Relaxed crystal structures

Li2AlO2F (P-3m1), relaxed in r2SCAN:
{"group": "P-3m1", "cell": {"a": 2.8, "c": 14.059}, "sites": [["Li", "1a", 0, 0, 0], ["Li", "1b", 0, 0, 0.5], ["Li", "2d", "1/3", "2/3", 0.1639], ["Al", "2d", "1/3", "2/3", 0.6678], ["O", "2c", 0, 0, 0.2599], ["O", "2d", "1/3", "2/3", 0.4044], ["F", "2d", "1/3", "2/3", 0.9178]]}

Li3OF (R-3m), relaxed in r2SCAN:
{"group": "R-3m", "cell": {"a": 3.234, "c": 28.55}, "sites": [["Li", "6c", 0, 0, 0.3564], ["Li", "6c", 0, 0, 0.0672], ["Li", "6c", 0, 0, 0.7958], ["O", "6c", 0, 0, 0.7131], ["F", "6c", 0, 0, 0.1321]]}

Li3OF (R3c), relaxed in r2SCAN:
{"group": "R3c", "cell": {"a": 4.917, "c": 12.791}, "sites": [["O", "6a", 0, 0, 0], ["F", "6a", 0, 0, 0.2795], ["Li", "18b", 0.0515, 0.3608, 0.0666]]}

Li3OF (Cmcm), relaxed in r2SCAN:
{"group": "Cmcm", "cell": {"a": 2.839, "b": 9.474, "c": 6.096}, "sites": [["O", "4c", 0, 0.2602, 0.25], ["F", "4a", 0, 0, 0], ["Li", "4c", 0, 0.8889, 0.25], ["Li", "8f", 0, 0.6571, 0.0659]]}

Li6OF4 (C2/m), relaxed in r2SCAN:
{"group": "C2/m", "cell": {"a": 10.519, "b": 3.56, "c": 6.985, "beta": 134}, "sites": [["O", "2a", 0, 0, 0], ["F", "4i", 0.8085, 0, 0.1919], ["F", "4i", 0.6215, 0, 0.45], ["Li", "4i", 0.6305, 0, 0.1997], ["Li", "4i", 0.2622, 0, 0.1734], ["Li", "4i", 1.034, 0, 0.3159]]}

Li5O2F (P3m1), relaxed in r2SCAN:
{"group": "P3m1", "cell": {"a": 3.194, "c": 7.837}, "sites": [["F", "1a", 0, 0, 0], ["O", "1b", "1/3", "2/3", 0.3069], ["O", "1c", "2/3", "1/3", 0.6503], ["Li", "1b", "1/3", "2/3", 0.0462], ["Li", "1a", 0, 0, 0.2432], ["Li", "1c", "2/3", "1/3", 0.4053], ["Li", "1b", "1/3", "2/3", 0.5773], ["Li", "1a", 0, 0, 0.7494]]}

Li3OF (P63/mmc), relaxed in r2SCAN:
{"group": "P6_3/mmc", "cell": {"a": 3.208, "c": 9.927}, "sites": [["O", "2a", 0, 0, 0], ["Li", "2b", 0, 0, 0.25], ["F", "2c", "1/3", "2/3", 0.25], ["Li", "4f", "1/3", "2/3", 0.0613]]}

Li7O2F3 (P3m1), relaxed in r2SCAN:
{"group": "P3m1", "cell": {"a": 3.201, "c": 12.058}, "sites": [["O", "1c", "2/3", "1/3", 0.1097], ["O", "1b", "1/3", "2/3", 0.8871], ["Li", "1b", "1/3", "2/3", 0.0463], ["Li", "1c", "2/3", "1/3", 0.9346], ["Li", "1a", 0, 0, 0.1513], ["Li", "1a", 0, 0, 0.8254], ["F", "1a", 0, 0, 0.3091], ["Li", "1c", "2/3", "1/3", 0.2793], ["Li", "1a", 0, 0, 0.4768], ["F", "1b", "1/3", "2/3", 0.4943], ["Li", "1b", "1/3", "2/3", 0.6532], ["F", "1a", 0, 0, 0.6694]]}
